Relaxed point defects in AgIn3As2S2 (P-4m2)

Each is one defect in a periodic cell, named by the atoms that it adds and removes. Nearby atoms may have rearranged, and its site needn't be the most stable one. Unless it was free, the lattice is the bulk crystal's, which may come from another functional.

One interstitial Ag atom (Ag9As16In24S16, charge +1), loosely relaxed in r2SCAN+rVV10:
65
Lattice="-8.4099 -8.4099 0 8.4099 -8.4099 0 0 -8.4099 11.8305" pbc="T T T"
Ag -4.22 -12.607 0.03
Ag 4.198 -12.593 0.03
Ag -0.022 -12.476 0.108
Ag 0.001 -8.38 0.068
Ag -0.016 -4.286 0.109
S 2.106 -12.575 1.442
S -6.075 -8.398 1.417
S -2.124 -8.399 1.44
S 2.13 -8.397 1.427
S 2.106 -4.216 1.448
S -2.143 -12.588 1.454
S 6.098 -8.402 1.452
S -2.14 -4.212 1.457
Ag 0.014 -16.847 2.169
In 2.18 -14.641 2.845
In -2.105 -10.486 2.841
In 2.097 -10.476 2.836
In -2.112 -6.313 2.842
In 2.094 -6.318 2.835
In -2.21 -14.653 2.866
In -6.224 -10.562 2.855
In 6.204 -10.558 2.872
As -0.005 -18.917 4.337
As -0.009 -14.72 4.326
As -4.262 -14.703 4.43
As 4.23 -14.705 4.417
As -4.17 -10.494 4.419
As -0.003 -10.498 4.365
As 4.15 -10.496 4.433
As -0.007 -6.318 4.364
In -0.013 -16.816 5.924
In -0.002 -12.609 5.897
In -0.013 -8.41 5.929
In -0.001 -4.214 5.905
In -4.224 -16.803 5.98
In 4.187 -16.804 5.97
In -4.211 -12.595 5.957
In 4.199 -12.607 5.959
As -2.103 -16.803 7.487
As 2.078 -16.806 7.487
As -6.325 -12.582 7.465
As -2.087 -12.611 7.459
As 2.081 -12.625 7.463
As 6.322 -12.589 7.463
As -2.1 -8.393 7.497
As 2.07 -8.395 7.507
In -2.086 -18.911 9.014
In 2.074 -18.909 9.021
In -6.309 -14.674 9.003
In -2.084 -14.693 9.017
In 2.08 -14.703 9.024
In 6.311 -14.683 9.008
In -2.101 -10.515 9.001
In 2.096 -10.53 8.996
S 0.003 -22.954 10.413
S -4.209 -18.974 10.374
S 4.201 -18.964 10.372
S -0.008 -18.874 10.426
S -4.204 -14.655 10.38
S -0.004 -14.714 10.426
S 4.203 -14.665 10.38
S 0 -10.638 10.409
Ag 0.237 -8.384 11.262
Ag -3.983 -16.819 11.576
Ag 4.081 -16.819 11.629

One interstitial In atom (Ag8As16In25S16, charge +3), loosely relaxed in r2SCAN+rVV10:
65
Lattice="-8.4099 -8.4099 0 8.4099 -8.4099 0 0 -8.4099 11.8305" pbc="T T T"
Ag -4.219 -12.609 0.038
Ag 4.193 -12.624 0.032
Ag -0.002 -12.53 0.011
Ag -0.001 -4.298 0.011
Ag -0.004 -8.419 0.133
S -2.114 -12.554 1.398
S 2.092 -12.55 1.403
S -2.176 -8.41 1.415
S 2.17 -8.41 1.403
S -2.114 -4.265 1.399
S 2.089 -4.267 1.408
S -6.164 -8.409 1.487
S 6.176 -8.412 1.479
In 0.005 -16.817 2.498
In -2.09 -10.484 2.812
In 2.084 -10.475 2.811
In -2.091 -6.336 2.813
In 2.084 -6.346 2.813
In -2.299 -14.508 2.888
In 2.295 -14.5 2.894
In -6.115 -10.73 2.899
In 6.11 -10.721 2.888
As -0.005 -18.893 4.28
As -0.004 -14.74 4.278
As -0.003 -10.489 4.35
As -0.003 -6.32 4.348
As -4.306 -14.719 4.449
As 4.302 -14.721 4.451
As -4.105 -10.519 4.451
As 4.102 -10.519 4.451
In 0.002 -12.536 5.946
In -0.011 -8.403 5.932
In 0.001 -4.274 5.947
In -4.221 -16.824 5.986
In -0.013 -16.814 6.003
In 4.202 -16.825 5.989
In -4.203 -12.62 5.986
In 4.206 -12.622 5.988
As -2.123 -16.823 7.503
As 2.104 -16.822 7.501
As -2.082 -12.652 7.478
As 2.088 -12.66 7.479
As -6.32 -12.578 7.481
As 6.327 -12.583 7.481
As -2.087 -8.412 7.5
As 2.07 -8.413 7.497
In -2.083 -18.918 9.048
In -6.313 -14.701 8.997
In -2.078 -14.726 9.047
In 6.315 -14.704 9.004
In -2.097 -10.532 9
In 2.099 -10.537 8.993
In 2.083 -18.916 9.053
In 2.077 -14.731 9.055
S 0.002 -23.017 10.417
S -4.221 -18.975 10.387
S 4.221 -18.981 10.39
S -0.001 -18.869 10.44
S -0.002 -14.782 10.447
S -4.218 -14.666 10.382
S 4.22 -14.656 10.387
S 0.003 -10.634 10.411
Ag 0.104 -8.417 11.371
Ag -4.044 -16.819 11.577
Ag 4.085 -16.818 11.591

One interstitial In atom (Ag8As16In25S16, charge +2, atomic moments summing to 0.7 μB), relaxed in r2SCAN+rVV10:
65
Lattice="-8.4099 -8.4099 0 8.4099 -8.4099 0 0 -8.4099 11.8305" pbc="T T T"
Ag -0.023 -12.514 0.133
Ag 0.012 -8.411 0.051
Ag -0.02 -4.303 0.132
S -2.163 -12.57 1.441
S 2.125 -12.564 1.429
S -5.994 -8.412 1.418
S -2.118 -8.411 1.424
S 2.114 -8.409 1.437
S 2.127 -4.259 1.429
S -2.16 -4.248 1.441
S 5.908 -8.409 1.537
In -0.061 -16.826 2.224
In -2.091 -10.477 2.835
In 2.08 -10.481 2.839
In -2.091 -6.342 2.832
In 2.081 -6.339 2.844
In -2.324 -14.559 2.92
In 2.279 -14.573 2.873
In -6.127 -10.661 2.875
In 6.082 -10.67 2.921
As -0.009 -18.908 4.245
As -0.009 -14.734 4.245
As -0.007 -10.495 4.371
As -0.009 -6.326 4.375
As -4.322 -14.695 4.502
As 4.286 -14.725 4.457
As -4.122 -10.502 4.459
As 4.084 -10.529 4.501
In -0.002 -16.821 5.9
In -0.022 -12.603 5.889
In 0.002 -8.413 5.945
In -0.022 -4.217 5.895
In -4.22 -16.816 6.018
In 4.205 -16.817 6.014
In -4.219 -12.585 6.024
In 4.188 -12.641 6.019
As -2.076 -16.827 7.478
As 2.071 -16.823 7.481
As 2.047 -12.658 7.471
As -6.36 -12.578 7.475
As -2.075 -12.63 7.486
As 6.33 -12.609 7.486
As -2.073 -8.416 7.52
As 2.072 -8.412 7.534
In -2.065 -18.927 9.023
In 2.065 -18.915 9.032
In -6.302 -14.673 9.004
In -2.061 -14.726 9.019
In 2.058 -14.731 9.029
In 6.326 -14.712 9.027
In 2.114 -10.563 8.999
In -2.082 -10.53 9.03
S -4.189 -18.974 10.369
S 4.198 -18.963 10.368
S -0.003 -18.91 10.448
S -4.188 -14.669 10.362
S -0.004 -14.73 10.45
S 4.195 -14.683 10.359
S 0.018 -22.999 10.459
S 0.024 -10.64 10.454
Ag -7.92 -16.819 11.246
Ag -4.003 -16.818 11.591
Ag 4.034 -16.82 11.617
Ag 4.194 -21.018 11.82
Ag 4.193 -12.636 11.815

S in place of one Ag atom (Ag7As16In24S17, charge +1), loosely relaxed in r2SCAN+rVV10:
64
Lattice="-8.4099 -8.4099 0 8.4099 -8.4099 0 0 -8.4099 11.8305" pbc="T T T"
Ag -0.023 -12.676 0.083
Ag -4.166 -8.42 0.123
Ag 4.261 -8.431 0.22
S -2.148 -12.646 1.431
S 2.109 -12.614 1.428
S -2.031 -8.41 1.436
S 2.058 -8.408 1.441
S -2.118 -4.179 1.435
S 2.071 -4.183 1.425
S -6.267 -8.375 1.522
S 6.412 -8.415 1.455
In -2.134 -14.759 2.825
In -2.115 -10.523 2.809
In 2.082 -10.509 2.833
In 6.269 -10.477 2.827
In -2.117 -6.297 2.809
In 2.073 -6.294 2.817
In 2.055 -14.66 2.889
In -6.372 -10.527 2.868
As -4.222 -10.493 4.349
As -0.054 -18.935 4.405
As -4.23 -14.702 4.36
As -0.05 -14.701 4.404
As 4.2 -14.714 4.367
As -0.024 -10.53 4.371
As 4.186 -10.532 4.38
As -0.024 -6.29 4.367
In -0.014 -16.82 5.928
In 4.154 -16.812 5.914
In -4.202 -12.596 5.897
In 4.226 -12.63 5.936
In -0.018 -8.406 5.883
In 4.213 -8.406 5.89
In -0.004 -21.039 5.95
In -0.004 -12.604 5.953
As -2.128 -8.413 7.442
As 2.101 -8.406 7.418
As -2.113 -16.824 7.487
As 2.072 -16.815 7.496
As -6.291 -12.583 7.476
As -2.118 -12.633 7.49
As 2.116 -12.636 7.483
As 6.317 -12.618 7.53
In -6.139 -14.72 8.923
In 2.22 -10.497 8.939
In -2.112 -18.909 9.049
In 2.082 -18.91 9.043
In 6.135 -14.756 9
In -2.096 -14.731 9.038
In 2.081 -14.721 9.044
In -2.27 -10.506 8.968
S 0.068 -23.257 10.318
S 0 -10.437 10.262
S -0.012 -19.012 10.44
S -4.2 -18.894 10.449
S -0.009 -14.631 10.443
S 4.156 -18.874 10.464
S -4.174 -14.75 10.45
S 4.148 -14.779 10.484
S -7.86 -16.779 11.184
Ag 0.025 -16.82 11.737
Ag -4.191 -12.614 11.808
Ag 4.175 -12.621 11.808
Ag -0.029 -12.489 11.824

S in place of one In atom (Ag8As16In23S17, charge +1), relaxed in r2SCAN+rVV10:
64
Lattice="-8.4099 -8.4099 0 8.4099 -8.4099 0 0 -8.4099 11.8305" pbc="T T T"
Ag 0.015 -12.649 0.015
Ag -0.001 -8.409 0.047
Ag 4.237 -8.41 0.043
Ag 0.016 -4.171 0.01
S -2.103 -12.633 1.424
S 2.135 -12.605 1.401
S -6.319 -8.409 1.396
S -2.119 -8.406 1.428
S 2.112 -8.406 1.428
S 6.332 -8.408 1.435
S -2.089 -4.175 1.438
S 2.122 -4.202 1.42
In -2.056 -14.728 2.837
In 2.145 -14.715 2.77
In -6.264 -10.499 2.788
In -2.077 -10.518 2.803
In 2.128 -10.507 2.812
In 6.346 -10.486 2.846
In -2.071 -6.298 2.806
In 2.133 -6.309 2.818
As 4.22 -14.697 4.334
As -4.187 -10.53 4.342
As 0.02 -10.526 4.345
As 0.024 -6.287 4.35
As 0.064 -18.904 4.408
As -4.169 -14.716 4.36
As 0.072 -14.736 4.381
As 4.231 -10.508 4.362
In 4.109 -16.815 5.835
In -0.006 -21.024 5.939
In -4.145 -16.816 5.909
In -4.209 -12.619 5.907
In -0.005 -12.622 5.914
In 4.199 -12.61 5.902
In -0.024 -8.408 5.889
S -0.056 -16.833 6.06
As 1.914 -16.833 7.411
As -2.183 -8.415 7.415
As 2.124 -8.413 7.447
As -2.018 -16.837 7.546
As -6.304 -12.644 7.463
As -2.109 -12.616 7.458
As 2.1 -12.595 7.452
As 6.291 -12.63 7.465
In 2.026 -18.987 9.016
In -6.316 -14.742 9.017
In 2.015 -14.667 8.999
In 6.281 -14.749 8.989
In -2.126 -10.499 8.981
In 2.096 -10.502 9.009
In -2.095 -19.001 9.07
In -2.09 -14.66 9.059
S 4.156 -18.864 10.344
S 4.144 -14.781 10.337
S -0.024 -23.134 10.378
S -4.213 -18.942 10.415
S -4.206 -14.708 10.412
S -0.022 -10.509 10.369
S -0.01 -18.928 10.458
S -0.012 -14.711 10.455
Ag -4.202 -16.825 11.821
Ag 4.217 -12.682 11.797
Ag -4.166 -12.56 11.793
Ag -0.002 -8.416 11.8

As in place of one Ag atom (Ag7As17In24S16, charge +2), relaxed in r2SCAN+rVV10:
64
Lattice="-8.4099 -8.4099 0 8.4099 -8.4099 0 0 -8.4099 11.8305" pbc="T T T"
Ag -0.008 -12.615 0.034
Ag -0.022 -8.407 0.007
Ag 4.278 -8.407 0.022
Ag -0.007 -4.197 0.031
S -6.462 -8.408 1.335
S -2.115 -12.598 1.421
S 2.109 -12.583 1.4
S -2.158 -8.411 1.392
S 2.124 -8.409 1.379
S -2.114 -4.221 1.42
S 2.108 -4.232 1.399
S 6.336 -8.409 1.521
In 2.07 -14.612 2.837
In -6.335 -10.616 2.84
In -2.096 -10.489 2.804
In 2.097 -10.482 2.799
In -2.104 -6.332 2.804
In 2.096 -6.335 2.796
In -2.109 -14.603 2.901
In 6.305 -10.627 2.899
As 4.194 -14.739 4.334
As -4.209 -10.486 4.334
As 0.002 -10.503 4.346
As -0.001 -6.306 4.342
As 0.006 -18.921 4.395
As -4.233 -14.716 4.369
As 0.003 -14.713 4.394
As 4.181 -10.511 4.37
In -4.18 -16.817 5.922
In 0.006 -16.817 5.95
In 4.184 -16.816 5.923
In -4.218 -12.596 5.905
In 0.004 -12.582 5.923
In 4.189 -12.632 5.907
In 0.006 -8.403 5.892
In 0.006 -4.229 5.928
As -2.096 -16.819 7.486
As 2.107 -16.818 7.491
As -6.308 -12.606 7.486
As -2.104 -12.625 7.462
As 2.098 -12.627 7.483
As 6.305 -12.605 7.463
As -2.091 -8.409 7.45
As 2.108 -8.41 7.452
In -2.076 -18.921 9.025
In 2.097 -18.915 9.036
In -6.186 -14.724 8.974
In -2.072 -14.718 9.026
In 2.101 -14.724 9.038
In 6.247 -14.716 8.973
In -2.166 -10.514 8.969
In 2.218 -10.509 8.968
S 0.046 -23.129 10.411
S -4.172 -18.929 10.427
S 0.007 -18.941 10.429
S 4.212 -18.904 10.418
S -4.166 -14.703 10.432
S 0.009 -14.695 10.429
S 4.214 -14.725 10.42
S 0.043 -10.508 10.405
Ag 4.213 -20.998 11.823
Ag -4.263 -16.82 11.809
As 8.332 -16.82 11.815
Ag 4.212 -12.625 11.824

Ag in place of one S atom (Ag9As16In24S15, charge +1), relaxed in r2SCAN+rVV10:
64
Lattice="-8.4099 -8.4099 0 8.4099 -8.4099 0 0 -8.4099 11.8305" pbc="T T T"
Ag 0.048 -8.811 0.331
Ag 0.042 -3.821 0.317
S -2.083 -12.603 1.41
S 2.09 -12.603 1.412
S -6.316 -8.413 1.408
S -2.139 -8.379 1.384
S 2.207 -8.402 1.418
S 6.327 -8.421 1.41
S -2.144 -4.233 1.383
S 2.201 -4.208 1.419
In -2.092 -14.718 2.79
In 2.09 -14.715 2.789
In -6.285 -10.49 2.829
In -2.109 -10.511 2.803
In 2.127 -10.527 2.834
In 6.301 -10.515 2.803
In -2.107 -6.305 2.839
In 2.111 -6.305 2.831
As 0 -18.926 4.333
As -4.185 -14.712 4.338
As 0 -14.712 4.339
As 4.186 -14.711 4.341
As -0.001 -10.498 4.335
As -4.192 -10.479 4.374
As 4.22 -10.531 4.378
As 0.002 -6.304 4.35
In -4.204 -16.801 5.899
In -0.007 -16.818 5.883
In 4.194 -16.78 5.931
In -4.2 -12.617 5.894
In -0.005 -12.606 5.885
In 4.197 -12.642 5.931
In 8.403 -12.604 5.899
In -0.009 -8.411 5.904
As -6.308 -12.612 7.434
As -2.094 -12.611 7.449
As 2.099 -8.407 7.439
As -2.096 -16.811 7.451
As 2.073 -16.793 7.466
As 2.076 -12.634 7.467
As 6.31 -12.614 7.458
As -2.104 -8.401 7.46
In -2.132 -18.912 8.98
In 2.123 -18.918 8.965
In -6.339 -14.713 8.977
In -2.113 -14.709 9.007
In 6.309 -14.711 9.004
In -2.132 -10.513 8.981
In 2.122 -10.511 8.969
In 2.02 -14.713 9.057
S 0 -18.907 10.339
S -0.001 -10.525 10.342
S -0.005 -23.124 10.402
S -4.21 -18.917 10.386
S 4.198 -18.931 10.385
S -4.236 -14.717 10.358
S 4.189 -14.716 10.362
Ag -0.07 -14.731 10.873
Ag 4.297 -16.807 11.747
Ag -4.117 -21.04 11.756
Ag 0.013 -20.997 11.785
Ag -4.249 -16.803 11.779
Ag -4.256 -12.635 11.782
Ag 0.013 -8.434 11.785

Ag in place of one S atom (Ag9As16In24S15, charge -1), relaxed in r2SCAN+rVV10:
64
Lattice="-8.4099 -8.4099 0 8.4099 -8.4099 0 0 -8.4099 11.8305" pbc="T T T"
Ag -0.016 -8.939 0.246
Ag -0.028 -3.694 0.242
S -2.125 -12.594 1.437
S 2.058 -12.607 1.416
S 2.125 -8.459 1.406
S -6.355 -8.41 1.418
S -2.154 -8.424 1.413
S 6.29 -8.435 1.437
S -2.161 -4.194 1.418
S 2.121 -4.15 1.4
In 2.086 -6.301 2.739
In -2.1 -14.72 2.812
In 2.05 -14.712 2.795
In -6.304 -10.473 2.849
In -2.127 -6.31 2.819
In -2.114 -10.526 2.864
In 2.108 -10.546 2.851
In 6.294 -10.501 2.867
As -4.235 -14.715 4.295
As 4.165 -14.716 4.32
As 0 -6.306 4.304
As -0.002 -18.872 4.386
As -0.019 -14.718 4.372
As -0.002 -10.565 4.388
As -4.216 -10.488 4.398
As 4.192 -10.529 4.401
In -4.184 -16.785 5.901
In 4.134 -16.773 5.942
In 4.133 -12.656 5.937
In -4.182 -12.641 5.895
In -0.013 -8.42 5.864
In -0.012 -4.193 5.868
In -0.017 -16.784 6.006
In -0.016 -12.654 6.011
As -6.321 -12.631 7.404
As 6.296 -12.632 7.408
As -2.112 -8.392 7.408
As 2.086 -8.399 7.405
As -2.149 -16.663 7.52
As -2.15 -12.768 7.519
As 2.094 -16.653 7.562
As 2.097 -12.788 7.563
In -2.163 -18.874 8.862
In 2.12 -18.885 8.871
In -2.161 -10.558 8.864
In 2.12 -10.555 8.874
In -6.4 -14.72 8.973
In 6.395 -14.717 8.98
In -2.127 -14.715 9.446
In 2.106 -14.724 9.529
S -0.025 -18.974 10.234
S -0.025 -10.464 10.238
S -4.22 -18.912 10.325
S 4.189 -18.932 10.324
S -0.002 -23.124 10.431
S -4.459 -14.72 10.455
S 4.458 -14.72 10.472
Ag -0.041 -14.727 11.101
Ag -4.192 -20.984 11.766
Ag -0.04 -20.965 11.814
Ag 4.148 -20.999 11.788
Ag 4.22 -16.865 11.772
Ag -4.262 -16.846 11.795
Ag -0.04 -8.464 11.807

Ag in place of one S atom (Ag9As16In24S15, charge -3), relaxed in r2SCAN+rVV10:
64
Lattice="-8.4099 -8.4099 0 8.4099 -8.4099 0 0 -8.4099 11.8305" pbc="T T T"
Ag -0.056 -9.009 0.308
Ag -0.052 -3.592 0.326
S 2.231 -8.838 1.298
S 2.241 -3.765 1.3
S 2.096 -12.677 1.417
S -6.316 -8.344 1.421
S -2.02 -12.6 1.466
S -2.181 -8.462 1.476
S 6.388 -8.413 1.466
S -2.182 -4.143 1.476
In 1.535 -6.299 1.842
In 2.016 -14.714 2.822
In -2.239 -14.711 2.898
In 2.197 -10.67 2.9
In -2.069 -10.55 2.902
In 6.338 -10.463 2.902
In -6.207 -10.347 2.908
In -2.042 -6.303 2.868
As -4.595 -14.713 4.018
As 0.164 -6.305 4.246
As 4.179 -14.715 4.3
As 0.056 -18.865 4.415
As -0.065 -14.716 4.376
As 0.058 -10.567 4.416
As -4.139 -10.514 4.47
As 4.265 -10.501 4.465
In -4.205 -16.634 5.795
In -4.209 -12.793 5.795
In 0.015 -8.373 5.846
In 0.009 -4.239 5.848
In 4.179 -16.759 5.94
In 4.173 -12.666 5.932
In -0.015 -16.776 6.018
In -0.021 -12.658 6.019
As 6.33 -12.651 7.414
As -6.297 -12.629 7.397
As -2.073 -8.377 7.415
As 2.117 -8.395 7.396
As 2.125 -16.653 7.528
As -2.167 -16.597 7.491
As -2.172 -12.839 7.494
As 2.122 -12.778 7.523
In -2.176 -18.843 8.78
In -2.174 -10.594 8.784
In 2.145 -18.875 8.855
In 2.142 -10.558 8.853
In -6.356 -14.718 8.961
In 6.429 -14.72 9.013
In -1.988 -14.721 9.535
In 2.072 -14.715 9.505
S -0.039 -18.942 10.169
S -0.038 -10.491 10.173
S -4.189 -18.909 10.292
S 4.223 -18.926 10.297
S 0.051 -23.125 10.441
S -4.4 -14.717 10.437
S 4.475 -14.715 10.477
Ag 0.068 -14.709 11.283
Ag -4.064 -20.984 11.79
Ag 4.183 -20.99 11.763
Ag 0.029 -20.908 11.767
Ag -4.228 -16.852 11.767
Ag 4.34 -16.851 11.797
Ag 0.029 -8.521 11.768

Ag in place of one S atom (Ag9As16In24S15, charge -2, atomic moments summing to 0.6 μB), loosely relaxed in r2SCAN+rVV10:
64
Lattice="-8.4099 -8.4099 0 8.4099 -8.4099 0 0 -8.4099 11.8305" pbc="T T T"
Ag -0.054 -8.983 0.323
Ag -0.052 -3.622 0.331
S 2.224 -8.8 1.316
S 2.229 -3.805 1.316
S 2.099 -12.675 1.404
S -6.311 -8.347 1.405
S -2.048 -12.586 1.466
S -2.179 -8.425 1.461
S 6.361 -8.424 1.465
S -2.181 -4.175 1.461
In 1.687 -6.301 1.941
In 2.005 -14.716 2.806
In -2.225 -14.709 2.879
In 2.191 -10.678 2.899
In -2.077 -10.525 2.892
In 6.33 -10.483 2.892
In -6.218 -10.341 2.904
In -2.116 -6.298 2.9
As -4.553 -14.712 4.032
As 0.124 -6.302 4.195
As 4.129 -14.713 4.337
As 0.051 -18.863 4.403
As -0.069 -14.715 4.37
As 0.053 -10.568 4.403
As -4.151 -10.484 4.469
As 4.255 -10.534 4.468
In -4.217 -16.663 5.788
In -4.215 -12.764 5.789
In 0.033 -8.371 5.815
In 0.03 -4.238 5.82
In -0.028 -16.775 6.007
In 4.173 -16.753 5.979
In -0.03 -12.656 6.007
In 4.173 -12.675 5.979
As 6.354 -12.663 7.409
As -6.296 -12.639 7.397
As -2.053 -8.364 7.405
As 2.113 -8.386 7.395
As -2.174 -16.619 7.477
As -2.174 -12.818 7.479
As 2.094 -16.666 7.558
As 2.093 -12.767 7.558
In -2.156 -18.858 8.785
In -2.154 -10.579 8.784
In 2.129 -18.899 8.873
In 2.129 -10.536 8.873
In -6.323 -14.718 8.979
In 6.443 -14.721 9.02
In -1.936 -14.721 9.454
In 2.089 -14.719 9.479
S -0.041 -18.943 10.203
S -0.042 -10.487 10.202
S -4.183 -18.909 10.282
S 4.227 -18.928 10.281
S 0.067 -23.126 10.449
S -4.327 -14.716 10.416
S 4.451 -14.716 10.466
Ag 0.089 -14.71 11.306
Ag 4.175 -20.99 11.749
Ag -4.077 -20.976 11.771
Ag 0.007 -20.923 11.785
Ag 4.327 -16.864 11.774
Ag -4.233 -16.85 11.754
Ag 0.008 -8.509 11.787

Ag in place of one As atom (Ag9As15In24S16, charge +2), relaxed in r2SCAN+rVV10:
64
Lattice="-8.4099 -8.4099 0 8.4099 -8.4099 0 0 -8.4099 11.8305" pbc="T T T"
Ag 0.004 -8.403 0.026
Ag 0.004 -4.215 0.029
Ag 4.161 -12.642 0.096
Ag -4.246 -8.392 0.099
S -2.111 -12.6 1.359
S 2.022 -12.631 1.418
S -6.388 -8.401 1.415
S -2.102 -8.419 1.431
S 2.12 -8.419 1.413
S 6.303 -8.429 1.359
S -2.106 -4.202 1.43
S 2.123 -4.205 1.412
In -2.285 -14.719 2.621
In 2.191 -14.722 2.747
In -6.294 -10.523 2.807
In -2.108 -10.522 2.811
In 2.111 -10.51 2.81
In 6.3 -10.508 2.809
In -2.093 -6.311 2.806
In 2.103 -6.313 2.791
As 0.004 -18.888 4.341
As 0.002 -10.553 4.346
As -4.201 -10.506 4.345
As 4.209 -10.513 4.344
As -4.192 -14.717 4.37
Ag -0.079 -14.719 4.377
As 4.204 -14.718 4.376
As 0.012 -6.312 4.36
In 0.002 -21.013 5.921
In -4.206 -12.594 5.899
In 4.217 -12.599 5.903
In -4.191 -8.422 5.911
In 0.002 -8.427 5.924
In 4.205 -8.427 5.904
In 0.021 -16.93 6.061
In 0.018 -12.512 6.066
As -2.128 -16.791 7.486
As 2.156 -16.821 7.505
As -2.132 -12.651 7.489
As -6.296 -12.622 7.452
As 2.157 -12.623 7.503
As 6.311 -12.616 7.46
As -2.097 -8.412 7.466
As 2.113 -8.408 7.455
In 2.138 -18.959 9.03
In -2.07 -18.932 9.006
In -6.292 -14.719 9.007
In 6.32 -14.717 9.007
In -2.072 -10.51 9.008
In 2.133 -10.485 9.027
In -2.111 -14.723 9.085
In 2.116 -14.721 9.058
S 0.014 -23.127 10.382
S 4.241 -19.009 10.418
S 0.028 -18.886 10.389
S -4.171 -18.838 10.412
S -4.223 -14.723 10.445
S 0.01 -14.718 10.427
S 4.234 -14.72 10.419
S 0.026 -10.555 10.391
Ag -0.028 -20.999 11.736
Ag 4.175 -16.881 11.749
Ag 4.172 -12.555 11.742
Ag -0.029 -8.438 11.731

Ag in place of one As atom (Ag9As15In24S16, charge -2), loosely relaxed in r2SCAN+rVV10:
64
Lattice="-8.4099 -8.4099 0 8.4099 -8.4099 0 0 -8.4099 11.8305" pbc="T T T"
Ag -4.277 -12.539 0.008
Ag 4.106 -8.328 0.016
Ag 0.011 -12.573 0.094
Ag 4.112 -12.613 0.078
S 6.253 -8.759 1.319
S -2.157 -12.34 1.383
S -6.191 -8.585 1.379
S -2.085 -8.355 1.429
S -2.119 -4.36 1.398
S 2.058 -8.46 1.501
S 2.079 -4.272 1.475
S 2.068 -12.688 1.576
Ag -0.38 -16.255 2.734
In 6.316 -10.716 2.81
In 1.889 -14.875 2.935
In -6.317 -10.597 2.891
In 2.084 -10.543 2.931
In -2.073 -10.368 2.887
In 2.168 -6.352 2.905
In -2.148 -6.344 2.9
In -1.595 -13.926 3.299
As -4.032 -14.704 4.286
As -0.024 -18.738 4.416
As 4.108 -14.758 4.386
As -4.191 -10.525 4.426
As 4.235 -10.539 4.402
As 0.002 -6.288 4.397
As -0.005 -10.589 4.49
In 0.254 -16.055 5.626
In -0.248 -13.012 5.787
In -0.042 -20.932 5.903
In -4.059 -16.77 5.901
In -4.25 -12.68 5.941
In 4.087 -12.646 5.944
In 4.203 -16.834 5.999
In 0.048 -8.417 5.957
As -1.867 -16.765 7.329
As 1.923 -12.653 7.391
As 6.254 -12.626 7.443
As 2.198 -8.394 7.443
As 2.068 -16.843 7.475
As -6.365 -12.626 7.485
As -2.177 -12.59 7.543
As -2.066 -8.405 7.519
In -2.041 -18.868 8.891
In 2.119 -10.551 8.916
In 2.114 -18.928 9.025
In -2.118 -14.757 8.978
In -6.316 -14.736 9.025
In 2.119 -14.723 8.977
In 6.327 -14.693 9.04
In -2.113 -10.509 9.079
S -4.158 -18.93 10.278
S -0.005 -18.944 10.389
S -4.213 -14.714 10.412
S 0.005 -14.729 10.386
S 4.211 -14.668 10.415
S 0.053 -10.555 10.368
S 0.011 -23.118 10.458
S 4.186 -18.914 10.472
Ag -4.129 -16.866 11.747
Ag 0.022 -16.822 11.805
Ag 0.014 -12.639 11.829
Ag 0.048 -8.466 11.811

Ag in place of one As atom (Ag9As15In24S16, charge -4), loosely relaxed in r2SCAN+rVV10:
64
Lattice="-8.4099 -8.4099 0 8.4099 -8.4099 0 0 -8.4099 11.8305" pbc="T T T"
Ag 4.198 -4.208 0.009
Ag -4.255 -8.392 0.051
Ag 4.256 -8.369 0.062
Ag 0.002 -4.28 0.058
Ag 0.016 -12.563 0.176
S 6.381 -8.765 1.325
S -6.322 -8.711 1.439
S -2.106 -8.359 1.422
S 2.102 -8.362 1.431
S -2.15 -12.408 1.461
S 2.177 -12.39 1.454
S -2.106 -4.355 1.46
S 2.109 -4.345 1.464
Ag -0.023 -16.089 2.443
In 6.347 -10.673 2.849
In -6.352 -10.683 2.884
In -2.095 -10.381 2.891
In 2.088 -10.381 2.904
In -2.159 -6.364 2.948
In 2.165 -6.358 2.949
In -1.579 -14.107 3.38
In 1.582 -14.11 3.351
As -4.05 -14.769 4.324
As 4.052 -14.772 4.313
As -4.217 -10.554 4.426
As 4.226 -10.542 4.417
As 0 -6.263 4.418
As -0.012 -18.862 4.463
As -0.008 -10.423 4.461
In -0.024 -16.179 5.45
In -0.023 -12.922 5.568
In -4.171 -12.712 5.939
In 4.163 -12.711 5.919
In -0.016 -20.966 5.973
In -4.117 -16.816 5.965
In 4.098 -16.817 5.96
In -0.008 -8.345 5.985
As -1.943 -16.862 7.409
As 1.918 -16.845 7.387
As 1.999 -12.654 7.389
As -2.017 -12.648 7.429
As -6.293 -12.635 7.501
As 6.27 -12.644 7.507
As -2.147 -8.43 7.5
As 2.131 -8.417 7.5
In -2.096 -14.768 8.943
In 2.089 -14.76 8.932
In -2.109 -18.903 9.006
In 2.105 -18.886 8.988
In -6.303 -14.731 9.045
In 6.301 -14.745 9.048
In -2.121 -10.59 8.985
In 2.129 -10.596 8.954
S 0.012 -10.672 10.326
S 0.002 -18.972 10.399
S -4.215 -18.916 10.403
S 4.202 -18.896 10.396
S 0.001 -14.751 10.384
S -4.187 -14.725 10.41
S 4.176 -14.723 10.401
S 0.002 -23.087 10.461
Ag 0.098 -8.522 11.57
Ag -0.003 -16.857 11.819
Ag -4.171 -12.597 11.821
